Relaxed structures from a DFT study of the reaction P (adatom) + Si (top layer) → P (top layer) + Si (adatom) (an adatom's exchange into the top layer) on clean Si0.5Ge0.5(001)-2×1, strained to the lattice of Si (−2.0%)

They can include metastable forms and reference structures, such as a clean host or a free molecule. Learned potentials proposed many of the starting structures, and made any amorphous part.

A slab (Ge55H32PSi57, net moment 1 μB), relaxed in r2SCAN+rVV10 with the first 64 atoms held:
145
Lattice="15.3748 0 0 0 15.3748 0 0 0 25" pbc="T T F"
H 1.922 0.803 6.033
H 5.766 0.766 6
H 9.609 0.803 6.033
H 13.453 0.766 6
H 1.922 3.04 6.033
H 9.609 3.04 6.033
H 5.766 3.078 6
H 13.453 3.078 6
H 1.922 4.647 6.033
H 5.766 4.647 6.033
H 9.609 4.61 6
H 13.453 4.61 6
H 1.922 6.884 6.033
H 5.766 6.884 6.033
H 9.609 6.921 6
H 13.453 6.921 6
H 1.922 8.453 6
H 5.766 8.453 6
H 9.609 8.453 6
H 13.453 8.491 6.033
H 13.453 10.728 6.033
H 1.922 10.765 6
H 5.766 10.765 6
H 9.609 10.765 6
H 1.922 12.335 6.033
H 5.766 12.335 6.033
H 9.609 12.297 6
H 13.453 12.335 6.033
H 1.922 14.571 6.033
H 5.766 14.571 6.033
H 9.609 14.609 6
H 13.453 14.571 6.033
Si 1.922 1.922 7.018
Ge 5.766 1.922 7.018
Si 9.609 1.922 7.018
Ge 13.453 1.922 7.018
Si 1.922 5.766 7.018
Si 5.766 5.766 7.018
Ge 9.609 5.766 7.018
Ge 13.453 5.766 7.018
Ge 1.922 9.609 7.018
Ge 5.766 9.609 7.018
Ge 9.609 9.609 7.018
Si 13.453 9.609 7.018
Si 1.922 13.453 7.018
Si 5.766 13.453 7.018
Ge 9.609 13.453 7.018
Si 13.453 13.453 7.018
Si 0 1.922 8.424
Ge 3.844 1.922 8.424
Si 7.687 1.922 8.424
Ge 11.531 1.922 8.424
Ge 0 5.766 8.424
Si 3.844 5.766 8.424
Ge 7.687 5.766 8.424
Ge 11.531 5.766 8.424
Ge 0 9.609 8.424
Si 3.844 9.609 8.424
Si 7.687 9.609 8.424
Si 11.531 9.609 8.424
Ge 0 13.453 8.424
Ge 3.844 13.453 8.424
Si 7.687 13.453 8.424
Si 11.531 13.453 8.424
Si 7.68 0 9.78
Si 15.317 0.029 9.81
Si 11.596 3.841 9.846
Ge 15.336 3.812 9.84
Si 3.903 3.861 9.791
Ge 3.843 7.691 9.829
Si 15.35 7.683 9.818
Ge 3.845 11.492 9.812
Si 7.705 11.529 9.769
Si 11.552 11.532 9.782
Si 15.359 11.534 9.809
Ge 3.808 0.008 9.857
Ge 7.693 3.822 9.851
Ge 7.665 7.715 9.854
Ge 11.526 7.724 9.856
Ge 11.557 15.348 9.861
Ge 1.984 3.81 11.141
Si 1.875 7.718 11.139
Si 1.894 11.512 11.117
Si 9.619 11.576 11.104
Si 1.841 0.03 11.152
Si 9.565 0.005 11.153
Ge 9.67 3.801 11.227
Si 9.585 7.791 11.212
Ge 5.803 11.476 11.23
Ge 5.775 0.014 11.256
Si 13.48 0 11.302
Ge 5.762 3.814 11.326
Si 13.452 3.796 11.306
Ge 13.479 7.703 11.309
Ge 13.469 11.556 11.267
Ge 5.752 7.704 11.369
Si 1.929 1.899 12.529
Ge 1.927 5.788 12.524
Si 1.901 9.629 12.466
Si 9.578 9.714 12.52
Ge 1.91 13.445 12.493
Si 9.738 13.471 12.471
Si 9.628 1.849 12.584
Ge 9.648 5.854 12.579
Ge 5.692 13.421 12.647
Si 13.423 1.904 12.702
Si 13.505 9.635 12.708
Si 13.489 13.479 12.713
Ge 5.74 1.875 12.831
Ge 5.734 5.741 12.814
Ge 13.52 5.719 12.754
Ge 5.763 9.645 12.853
Si 7.771 13.362 13.754
Ge 0.036 1.844 14.041
Si 0.096 9.536 13.998
Si 3.666 9.71 14.033
Ge 11.495 9.745 13.984
Ge 11.465 1.795 14.091
Si 3.697 1.986 14.082
Si 0.113 5.889 14.109
Si 7.818 9.753 14.136
Si 3.755 13.268 14.072
Ge 11.511 13.433 14.052
Si 0.048 13.557 14.059
Ge 7.787 1.672 14.214
Ge 3.75 5.628 14.225
Ge 11.559 5.564 14.197
Ge 7.759 5.754 14.173
Si 0.957 3.862 14.846
Si 2.796 7.697 14.812
Si 10.758 7.67 14.784
Si 0.946 11.555 14.776
Ge 2.866 15.299 14.881
Ge 8.826 3.723 15.034
Si 8.48 7.766 15.213
Si 8.774 11.671 15.164
Si 8.85 15.078 15.181
Si 0.568 7.75 15.509
Si 11.123 3.682 15.613
Ge 3.225 11.486 15.664
Ge 11.165 11.556 15.679
Ge 0.483 15.349 15.689
Ge 11.218 15.288 15.701
Ge 3.217 3.73 15.755
P 7.572 13.409 16.007

A slab (Ge55H32PSi57, net moment 1 μB), relaxed in r2SCAN+rVV10 with the first 64 atoms held:
145
Lattice="15.3748 0 0 0 15.3748 0 0 0 25" pbc="T T F"
H 1.922 0.803 6.033
H 5.766 0.766 6
H 9.609 0.803 6.033
H 13.453 0.766 6
H 1.922 3.04 6.033
H 9.609 3.04 6.033
H 5.766 3.078 6
H 13.453 3.078 6
H 1.922 4.647 6.033
H 5.766 4.647 6.033
H 9.609 4.61 6
H 13.453 4.61 6
H 1.922 6.884 6.033
H 5.766 6.884 6.033
H 9.609 6.921 6
H 13.453 6.921 6
H 1.922 8.453 6
H 5.766 8.453 6
H 9.609 8.453 6
H 13.453 8.491 6.033
H 13.453 10.728 6.033
H 1.922 10.765 6
H 5.766 10.765 6
H 9.609 10.765 6
H 1.922 12.335 6.033
H 5.766 12.335 6.033
H 9.609 12.297 6
H 13.453 12.335 6.033
H 1.922 14.571 6.033
H 5.766 14.571 6.033
H 9.609 14.609 6
H 13.453 14.571 6.033
Si 1.922 1.922 7.018
Ge 5.766 1.922 7.018
Si 9.609 1.922 7.018
Ge 13.453 1.922 7.018
Si 1.922 5.766 7.018
Si 5.766 5.766 7.018
Ge 9.609 5.766 7.018
Ge 13.453 5.766 7.018
Ge 1.922 9.609 7.018
Ge 5.766 9.609 7.018
Ge 9.609 9.609 7.018
Si 13.453 9.609 7.018
Si 1.922 13.453 7.018
Si 5.766 13.453 7.018
Ge 9.609 13.453 7.018
Si 13.453 13.453 7.018
Si 0 1.922 8.424
Ge 3.844 1.922 8.424
Si 7.687 1.922 8.424
Ge 11.531 1.922 8.424
Ge 0 5.766 8.424
Si 3.844 5.766 8.424
Ge 7.687 5.766 8.424
Ge 11.531 5.766 8.424
Ge 0 9.609 8.424
Si 3.844 9.609 8.424
Si 7.687 9.609 8.424
Si 11.531 9.609 8.424
Ge 0 13.453 8.424
Ge 3.844 13.453 8.424
Si 7.687 13.453 8.424
Si 11.531 13.453 8.424
Si 7.669 0 9.791
Si 15.32 0.028 9.813
Ge 7.68 3.819 9.838
Si 11.601 3.848 9.834
Ge 15.337 3.812 9.838
Si 3.891 3.864 9.782
Ge 3.825 7.69 9.817
Si 15.342 7.687 9.824
Ge 3.878 11.503 9.835
Si 7.697 11.53 9.764
Si 11.563 11.532 9.774
Si 15.367 11.532 9.815
Ge 3.835 -0.001 9.873
Ge 7.667 7.714 9.852
Ge 11.531 7.718 9.851
Ge 11.549 15.343 9.861
Si 1.85 0.03 11.147
Ge 1.98 3.812 11.143
Si 1.867 7.719 11.142
Si 1.907 11.511 11.118
Si 9.621 11.539 11.066
Ge 9.667 3.821 11.186
Si 9.595 7.731 11.204
Si 9.561 15.357 11.154
Ge 5.744 3.826 11.302
Si 13.452 3.813 11.297
Ge 5.733 7.701 11.335
Ge 13.472 7.706 11.322
Ge 5.839 11.525 11.29
Ge 13.469 11.537 11.273
Ge 5.791 15.364 11.319
Si 13.469 15.372 11.3
Si 1.926 1.895 12.527
Si 9.603 1.872 12.522
Ge 1.921 5.788 12.527
Si 1.903 9.63 12.471
Si 9.635 9.676 12.467
Ge 1.908 13.448 12.49
Si 9.599 13.417 12.451
Ge 9.654 5.813 12.596
Si 13.444 1.911 12.684
Si 13.477 9.633 12.746
Si 13.496 13.472 12.706
Ge 5.726 1.916 12.817
Ge 13.501 5.72 12.762
Ge 5.732 5.752 12.783
Ge 5.75 9.624 12.819
Ge 5.795 13.431 12.814
Ge 0.04 1.849 14.044
Si 0.093 9.531 14.005
Si 7.837 9.649 14.027
Si 3.672 9.709 14.041
Ge 11.446 9.71 14.033
Ge 11.472 13.303 13.989
Ge 7.797 1.776 14.121
Si 3.692 2 14.084
Ge 11.477 2.054 14.057
Si 0.1 5.893 14.105
Si 3.744 13.278 14.076
Si 7.852 13.543 14.062
Si 0.051 13.554 14.064
Ge 3.755 5.637 14.209
Ge 11.524 5.664 14.177
Ge 7.726 5.82 14.168
Si 0.957 3.874 14.844
Si 2.797 7.698 14.813
Si 0.946 11.547 14.78
Si 8.791 11.585 14.848
Ge 2.857 15.312 14.883
Ge 10.557 15.351 14.861
Ge 8.779 3.813 15.011
Si 10.929 7.71 15.221
Si 8.481 7.775 15.264
Si 0.569 7.746 15.512
Si 8.273 15.294 15.61
Si 11.081 3.818 15.674
Ge 3.218 11.492 15.666
Ge 11.061 11.525 15.724
Ge 0.475 15.354 15.69
Ge 3.216 3.747 15.751
P 9.717 7.481 17.027

A slab (Ge55H32PSi57, net moment 1 μB), relaxed in r2SCAN+rVV10 with the first 64 atoms held:
145
Lattice="15.3748 0 0 0 15.3748 0 0 0 25" pbc="T T F"
H 1.922 0.803 6.033
H 5.766 0.766 6
H 9.609 0.803 6.033
H 13.453 0.766 6
H 1.922 3.04 6.033
H 9.609 3.04 6.033
H 5.766 3.078 6
H 13.453 3.078 6
H 1.922 4.647 6.033
H 5.766 4.647 6.033
H 9.609 4.61 6
H 13.453 4.61 6
H 1.922 6.884 6.033
H 5.766 6.884 6.033
H 9.609 6.921 6
H 13.453 6.921 6
H 1.922 8.453 6
H 5.766 8.453 6
H 9.609 8.453 6
H 13.453 8.491 6.033
H 13.453 10.728 6.033
H 1.922 10.765 6
H 5.766 10.765 6
H 9.609 10.765 6
H 1.922 12.335 6.033
H 5.766 12.335 6.033
H 9.609 12.297 6
H 13.453 12.335 6.033
H 1.922 14.571 6.033
H 5.766 14.571 6.033
H 9.609 14.609 6
H 13.453 14.571 6.033
Si 1.922 1.922 7.018
Ge 5.766 1.922 7.018
Si 9.609 1.922 7.018
Ge 13.453 1.922 7.018
Si 1.922 5.766 7.018
Si 5.766 5.766 7.018
Ge 9.609 5.766 7.018
Ge 13.453 5.766 7.018
Ge 1.922 9.609 7.018
Ge 5.766 9.609 7.018
Ge 9.609 9.609 7.018
Si 13.453 9.609 7.018
Si 1.922 13.453 7.018
Si 5.766 13.453 7.018
Ge 9.609 13.453 7.018
Si 13.453 13.453 7.018
Si 0 1.922 8.424
Ge 3.844 1.922 8.424
Si 7.687 1.922 8.424
Ge 11.531 1.922 8.424
Ge 0 5.766 8.424
Si 3.844 5.766 8.424
Ge 7.687 5.766 8.424
Ge 11.531 5.766 8.424
Ge 0 9.609 8.424
Si 3.844 9.609 8.424
Si 7.687 9.609 8.424
Si 11.531 9.609 8.424
Ge 0 13.453 8.424
Ge 3.844 13.453 8.424
Si 7.687 13.453 8.424
Si 11.531 13.453 8.424
Si 7.668 0 9.788
Si 15.322 0.029 9.817
Ge 7.681 3.816 9.83
Si 11.603 3.84 9.818
Ge 15.335 3.815 9.845
Si 3.889 3.872 9.798
Ge 3.828 7.688 9.821
Ge 7.651 7.716 9.85
Ge 11.528 7.72 9.848
Si 15.355 7.686 9.827
Ge 3.884 11.502 9.836
Si 7.695 11.528 9.769
Si 11.56 11.533 9.773
Si 15.37 11.533 9.81
Ge 3.831 -0.001 9.871
Ge 11.553 15.343 9.863
Si 1.908 11.512 11.112
Si 9.623 11.538 11.071
Si 9.561 15.355 11.148
Si 1.851 0.034 11.154
Ge 1.97 3.823 11.167
Ge 9.677 3.808 11.159
Si 1.875 7.715 11.157
Si 9.584 7.736 11.186
Ge 5.759 3.837 11.309
Si 13.439 3.801 11.291
Ge 13.475 7.708 11.31
Ge 5.841 11.513 11.303
Ge 13.47 11.546 11.264
Ge 5.788 15.362 11.31
Si 13.472 15.373 11.308
Ge 5.727 7.699 11.351
Si 9.594 13.419 12.449
Si 1.928 1.898 12.541
Si 9.604 1.871 12.511
Ge 9.627 5.791 12.545
Si 1.936 9.636 12.468
Si 9.603 9.672 12.47
Ge 1.916 13.446 12.49
Ge 1.942 5.809 12.574
Si 13.447 1.911 12.699
Ge 13.454 5.719 12.741
Si 13.477 9.635 12.726
Si 13.502 13.469 12.712
Ge 5.722 1.913 12.803
Ge 5.763 5.751 12.809
Ge 5.751 9.622 12.848
Ge 5.792 13.434 12.807
Si 0.103 9.632 13.974
Ge 11.462 9.71 14.022
Ge 11.47 13.295 13.982
Ge 0.045 1.843 14.066
Ge 7.792 1.78 14.1
Si 3.703 2.019 14.09
Ge 11.467 2.044 14.055
Si 0.044 5.786 14.087
Si 7.835 9.544 14.062
Si 3.657 9.712 14.057
Si 3.749 13.291 14.081
Si 7.844 13.537 14.056
Si 0.061 13.559 14.068
Ge 11.487 5.633 14.194
Ge 3.774 5.663 14.198
Ge 7.778 5.926 14.175
Si 10.547 7.69 14.822
Si 8.728 11.54 14.816
Si 1.012 11.591 14.81
Si 1.012 3.838 14.882
Ge 2.867 15.33 14.881
Ge 10.55 15.34 14.86
Ge 8.715 3.846 14.982
Si 0.693 7.723 15.2
Si 3.147 7.728 15.206
Si 8.346 7.801 15.596
Si 8.267 15.297 15.6
Si 11.022 3.789 15.682
Ge 3.272 11.501 15.686
Ge 11.009 11.523 15.701
Ge 0.487 15.348 15.697
Ge 3.272 3.774 15.758
P 1.906 7.443 16.991

A slab (Ge55H32PSi57, net moment 1 μB), relaxed in r2SCAN+rVV10 with the first 64 atoms held:
145
Lattice="15.3748 0 0 0 15.3748 0 0 0 25" pbc="T T F"
H 1.922 0.803 6.033
H 5.766 0.766 6
H 9.609 0.803 6.033
H 13.453 0.766 6
H 1.922 3.04 6.033
H 9.609 3.04 6.033
H 5.766 3.078 6
H 13.453 3.078 6
H 1.922 4.647 6.033
H 5.766 4.647 6.033
H 9.609 4.61 6
H 13.453 4.61 6
H 1.922 6.884 6.033
H 5.766 6.884 6.033
H 9.609 6.921 6
H 13.453 6.921 6
H 1.922 8.453 6
H 5.766 8.453 6
H 9.609 8.453 6
H 13.453 8.491 6.033
H 13.453 10.728 6.033
H 1.922 10.765 6
H 5.766 10.765 6
H 9.609 10.765 6
H 1.922 12.335 6.033
H 5.766 12.335 6.033
H 9.609 12.297 6
H 13.453 12.335 6.033
H 1.922 14.571 6.033
H 5.766 14.571 6.033
H 9.609 14.609 6
H 13.453 14.571 6.033
Si 1.922 1.922 7.018
Ge 5.766 1.922 7.018
Si 9.609 1.922 7.018
Ge 13.453 1.922 7.018
Si 1.922 5.766 7.018
Si 5.766 5.766 7.018
Ge 9.609 5.766 7.018
Ge 13.453 5.766 7.018
Ge 1.922 9.609 7.018
Ge 5.766 9.609 7.018
Ge 9.609 9.609 7.018
Si 13.453 9.609 7.018
Si 1.922 13.453 7.018
Si 5.766 13.453 7.018
Ge 9.609 13.453 7.018
Si 13.453 13.453 7.018
Si 0 1.922 8.424
Ge 3.844 1.922 8.424
Si 7.687 1.922 8.424
Ge 11.531 1.922 8.424
Ge 0 5.766 8.424
Si 3.844 5.766 8.424
Ge 7.687 5.766 8.424
Ge 11.531 5.766 8.424
Ge 0 9.609 8.424
Si 3.844 9.609 8.424
Si 7.687 9.609 8.424
Si 11.531 9.609 8.424
Ge 0 13.453 8.424
Ge 3.844 13.453 8.424
Si 7.687 13.453 8.424
Si 11.531 13.453 8.424
Si 15.334 0.017 9.795
Ge 7.679 3.827 9.849
Si 11.592 3.847 9.83
Ge 15.367 3.825 9.821
Si 3.898 3.866 9.781
Ge 3.836 7.687 9.817
Si 15.34 7.681 9.828
Ge 3.868 11.503 9.828
Si 7.704 11.533 9.78
Si 11.554 11.535 9.783
Si 15.354 11.538 9.822
Si 7.653 15.37 9.785
Ge 3.831 -0.001 9.871
Ge 7.676 7.705 9.864
Ge 11.533 7.715 9.852
Ge 11.534 15.344 9.861
Si 1.847 0.031 11.146
Ge 1.992 3.813 11.149
Si 1.873 7.722 11.134
Si 1.899 11.516 11.118
Si 9.63 11.57 11.107
Si 9.537 15.346 11.149
Ge 9.671 3.804 11.207
Si 13.475 3.845 11.242
Si 9.612 7.708 11.223
Ge 5.736 3.828 11.315
Ge 5.737 7.679 11.347
Ge 13.462 7.701 11.333
Ge 5.824 11.526 11.279
Ge 13.453 11.565 11.292
Si 13.486 15.342 11.253
Ge 5.779 15.37 11.318
Si 9.428 1.845 12.517
Si 1.902 1.894 12.532
Si 13.54 1.918 12.537
Ge 1.924 5.798 12.524
Si 1.898 9.63 12.463
Si 9.621 9.668 12.462
Si 9.606 13.449 12.51
Ge 1.898 13.452 12.492
Ge 9.646 5.803 12.668
Si 13.497 9.641 12.735
Si 13.465 13.503 12.749
Ge 5.716 1.912 12.82
Ge 5.76 5.746 12.822
Ge 13.501 5.702 12.783
Ge 5.727 9.623 12.797
Ge 5.779 13.427 12.796
Ge 11.489 1.977 13.684
Si 0.1 9.537 14.004
Si 7.801 9.626 14
Si 3.662 9.699 14.032
Ge 11.475 9.726 14.011
Ge 0.01 1.851 14.055
Si 3.677 1.985 14.073
Si 0.111 5.9 14.106
Si 3.737 13.274 14.071
Ge 11.441 13.438 14.084
Si 0.043 13.567 14.069
Si 7.808 13.56 14.065
Ge 7.74 1.883 14.179
Ge 3.757 5.622 14.215
Ge 7.753 5.596 14.22
Ge 11.579 5.522 14.324
Si 0.948 3.872 14.841
Si 10.711 7.645 14.839
Si 2.796 7.684 14.809
Si 0.943 11.559 14.778
Si 8.729 11.586 14.826
Ge 2.847 15.304 14.886
Si 8.426 7.693 15.143
Ge 10.464 0.07 15.21
Si 10.51 3.57 15.285
Si 0.567 7.752 15.519
Si 8.083 15.332 15.615
Ge 3.201 3.726 15.746
Ge 3.214 11.485 15.656
Ge 11.001 11.544 15.706
Ge 0.457 15.359 15.7
Ge 8.126 3.733 15.817
P 11.775 1.833 16.018

A slab (Ge55H32PSi57, net moment 1 μB), relaxed in r2SCAN+rVV10 with the first 64 atoms held:
145
Lattice="15.3748 0 0 0 15.3748 0 0 0 25" pbc="T T F"
H 1.922 0.803 6.033
H 5.766 0.766 6
H 9.609 0.803 6.033
H 13.453 0.766 6
H 1.922 3.04 6.033
H 9.609 3.04 6.033
H 5.766 3.078 6
H 13.453 3.078 6
H 1.922 4.647 6.033
H 5.766 4.647 6.033
H 9.609 4.61 6
H 13.453 4.61 6
H 1.922 6.884 6.033
H 5.766 6.884 6.033
H 9.609 6.921 6
H 13.453 6.921 6
H 1.922 8.453 6
H 5.766 8.453 6
H 9.609 8.453 6
H 13.453 8.491 6.033
H 13.453 10.728 6.033
H 1.922 10.765 6
H 5.766 10.765 6
H 9.609 10.765 6
H 1.922 12.335 6.033
H 5.766 12.335 6.033
H 9.609 12.297 6
H 13.453 12.335 6.033
H 1.922 14.571 6.033
H 5.766 14.571 6.033
H 9.609 14.609 6
H 13.453 14.571 6.033
Si 1.922 1.922 7.018
Ge 5.766 1.922 7.018
Si 9.609 1.922 7.018
Ge 13.453 1.922 7.018
Si 1.922 5.766 7.018
Si 5.766 5.766 7.018
Ge 9.609 5.766 7.018
Ge 13.453 5.766 7.018
Ge 1.922 9.609 7.018
Ge 5.766 9.609 7.018
Ge 9.609 9.609 7.018
Si 13.453 9.609 7.018
Si 1.922 13.453 7.018
Si 5.766 13.453 7.018
Ge 9.609 13.453 7.018
Si 13.453 13.453 7.018
Si 0 1.922 8.424
Ge 3.844 1.922 8.424
Si 7.687 1.922 8.424
Ge 11.531 1.922 8.424
Ge 0 5.766 8.424
Si 3.844 5.766 8.424
Ge 7.687 5.766 8.424
Ge 11.531 5.766 8.424
Ge 0 9.609 8.424
Si 3.844 9.609 8.424
Si 7.687 9.609 8.424
Si 11.531 9.609 8.424
Ge 0 13.453 8.424
Ge 3.844 13.453 8.424
Si 7.687 13.453 8.424
Si 11.531 13.453 8.424
Ge 3.846 0.011 9.847
Si 7.703 0.002 9.779
Si 15.339 0.028 9.805
Si 11.563 3.839 9.836
Ge 15.306 3.811 9.831
Si 3.869 3.865 9.796
Si 0.011 7.687 9.818
Ge 3.888 7.692 9.822
Ge 3.816 11.493 9.818
Si 7.686 11.528 9.784
Si 11.534 11.529 9.777
Si 15.34 11.533 9.812
Ge 7.644 3.819 9.854
Ge 7.701 7.716 9.853
Ge 11.555 7.722 9.867
Ge 11.579 15.343 9.867
Si 1.878 0.033 11.121
Ge 1.935 3.812 11.141
Si 1.925 7.72 11.123
Si 1.862 11.515 11.135
Si 9.611 11.552 11.113
Ge 9.63 3.775 11.206
Si 9.617 7.764 11.23
Ge 5.766 11.49 11.246
Si 9.589 15.36 11.158
Ge 5.807 0.041 11.255
Ge 5.709 3.827 11.349
Si 13.415 3.796 11.284
Ge 13.522 7.711 11.316
Ge 13.438 11.552 11.26
Si 13.513 15.363 11.307
Ge 5.799 7.706 11.369
Si 1.928 1.885 12.509
Ge 1.927 5.798 12.511
Si 1.906 9.614 12.469
Si 9.586 9.688 12.549
Si 9.729 13.447 12.475
Ge 1.903 13.474 12.484
Si 9.57 1.836 12.579
Ge 9.59 5.802 12.572
Ge 5.673 13.451 12.647
Si 13.435 1.907 12.682
Ge 13.551 5.71 12.733
Si 13.51 9.641 12.721
Si 13.479 13.466 12.721
Ge 5.772 5.761 12.841
Ge 5.744 1.889 12.853
Ge 5.763 9.652 12.856
Si 7.749 13.414 13.752
Ge 0.047 2.031 14.018
Si 3.671 9.514 14.042
Si 0.107 9.711 14.005
Ge 11.517 9.786 14.029
Si 0.049 13.277 14.037
Ge 11.479 1.749 14.057
Si 3.68 1.771 14.07
Si 0.13 5.626 14.122
Si 7.809 9.773 14.144
Ge 11.498 13.451 14.054
Si 3.737 13.619 14.077
Ge 7.801 1.83 14.227
Ge 7.781 5.64 14.225
Ge 11.575 5.685 14.155
Ge 3.747 5.939 14.181
Si 0.955 7.69 14.795
Si 10.689 7.739 14.795
Ge 2.818 11.575 14.839
Si 10.495 3.725 14.872
Ge 2.817 3.83 14.911
Ge 0.914 15.31 14.9
Si 8.744 15.151 15.15
Si 8.415 7.746 15.172
Si 8.752 11.708 15.173
Si 0.52 11.496 15.528
Si 0.518 3.821 15.604
Si 3.152 7.799 15.603
Ge 3.3 0.002 15.721
Ge 11.145 11.6 15.691
Ge 11.123 15.285 15.705
Ge 8.272 3.75 15.813
P 7.534 13.425 16.005

A slab (Ge55H32PSi57, net moment 1 μB), relaxed in r2SCAN+rVV10 with the first 64 atoms held:
145
Lattice="15.3748 0 0 0 15.3748 0 0 0 25" pbc="T T F"
H 1.922 0.803 6.033
H 5.766 0.766 6
H 9.609 0.803 6.033
H 13.453 0.766 6
H 1.922 3.04 6.033
H 9.609 3.04 6.033
H 5.766 3.078 6
H 13.453 3.078 6
H 1.922 4.647 6.033
H 5.766 4.647 6.033
H 9.609 4.61 6
H 13.453 4.61 6
H 1.922 6.884 6.033
H 5.766 6.884 6.033
H 9.609 6.921 6
H 13.453 6.921 6
H 1.922 8.453 6
H 5.766 8.453 6
H 9.609 8.453 6
H 13.453 8.491 6.033
H 13.453 10.728 6.033
H 1.922 10.765 6
H 5.766 10.765 6
H 9.609 10.765 6
H 1.922 12.335 6.033
H 5.766 12.335 6.033
H 9.609 12.297 6
H 13.453 12.335 6.033
H 1.922 14.571 6.033
H 5.766 14.571 6.033
H 9.609 14.609 6
H 13.453 14.571 6.033
Si 1.922 1.922 7.018
Ge 5.766 1.922 7.018
Si 9.609 1.922 7.018
Ge 13.453 1.922 7.018
Si 1.922 5.766 7.018
Si 5.766 5.766 7.018
Ge 9.609 5.766 7.018
Ge 13.453 5.766 7.018
Ge 1.922 9.609 7.018
Ge 5.766 9.609 7.018
Ge 9.609 9.609 7.018
Si 13.453 9.609 7.018
Si 1.922 13.453 7.018
Si 5.766 13.453 7.018
Ge 9.609 13.453 7.018
Si 13.453 13.453 7.018
Si 0 1.922 8.424
Ge 3.844 1.922 8.424
Si 7.687 1.922 8.424
Ge 11.531 1.922 8.424
Ge 0 5.766 8.424
Si 3.844 5.766 8.424
Ge 7.687 5.766 8.424
Ge 11.531 5.766 8.424
Ge 0 9.609 8.424
Si 3.844 9.609 8.424
Si 7.687 9.609 8.424
Si 11.531 9.609 8.424
Ge 0 13.453 8.424
Ge 3.844 13.453 8.424
Si 7.687 13.453 8.424
Si 11.531 13.453 8.424
Si 7.671 0.002 9.787
Si 15.328 0.027 9.825
Ge 7.673 3.817 9.833
Si 11.614 3.845 9.83
Ge 15.332 3.815 9.845
Si 3.878 3.875 9.808
Ge 3.833 7.688 9.82
Ge 7.653 7.713 9.845
Ge 11.507 7.707 9.828
Si 15.365 7.688 9.823
Si 0.005 11.53 9.813
Ge 3.882 11.501 9.841
Si 7.698 11.531 9.762
Si 11.541 11.543 9.752
Ge 11.566 15.338 9.874
Ge 3.823 15.372 9.88
Si 1.912 11.517 11.14
Si 9.62 11.541 11.069
Si 9.565 15.354 11.148
Si 1.846 0.009 11.181
Ge 1.953 3.824 11.183
Ge 9.675 3.805 11.154
Si 1.884 7.728 11.165
Si 9.582 7.733 11.187
Ge 13.444 11.585 11.211
Ge 5.791 0 11.306
Ge 5.751 3.847 11.32
Si 13.455 3.812 11.32
Ge 5.736 7.702 11.346
Ge 13.455 7.67 11.258
Ge 5.852 11.532 11.29
Si 13.489 15.356 11.33
Si 1.918 1.89 12.549
Si 9.602 1.872 12.51
Ge 9.629 5.786 12.542
Si 2.05 9.637 12.497
Si 9.625 9.672 12.463
Ge 1.874 13.431 12.538
Si 9.593 13.419 12.451
Ge 1.917 5.816 12.574
Si 13.385 9.635 12.569
Si 13.451 1.905 12.708
Si 13.526 13.442 12.749
Ge 5.714 1.92 12.812
Ge 13.48 5.746 12.783
Ge 5.764 5.765 12.822
Ge 5.813 9.635 12.814
Ge 5.791 13.45 12.795
Si 0.017 9.622 13.704
Ge 11.484 9.713 14.016
Ge 11.472 13.29 13.978
Ge 0.042 1.811 14.083
Ge 7.791 1.79 14.1
Si 3.689 2.006 14.1
Ge 11.466 2.041 14.054
Si 7.869 9.557 14.05
Si 3.781 9.736 14.072
Si 3.754 13.295 14.062
Si 0.078 13.394 14.149
Si 7.838 13.545 14.054
Ge 11.487 5.632 14.193
Ge 3.749 5.684 14.184
Si 0.068 5.861 14.174
Ge 7.787 5.938 14.183
Si 10.562 7.695 14.813
Si 8.744 11.557 14.812
Si 0.996 3.837 14.89
Ge 2.861 15.312 14.892
Ge 10.55 15.335 14.859
Ge 8.723 3.853 14.984
Si 0.906 7.882 15.121
Si 0.994 11.384 15.094
Si 3.243 7.77 15.197
Si 8.365 7.819 15.595
Si 8.267 15.305 15.595
Ge 3.26 3.783 15.735
Si 11.031 3.788 15.683
Ge 3.365 11.515 15.681
Ge 11.03 11.522 15.7
Ge 0.489 15.284 15.712
P 15.148 9.656 15.964
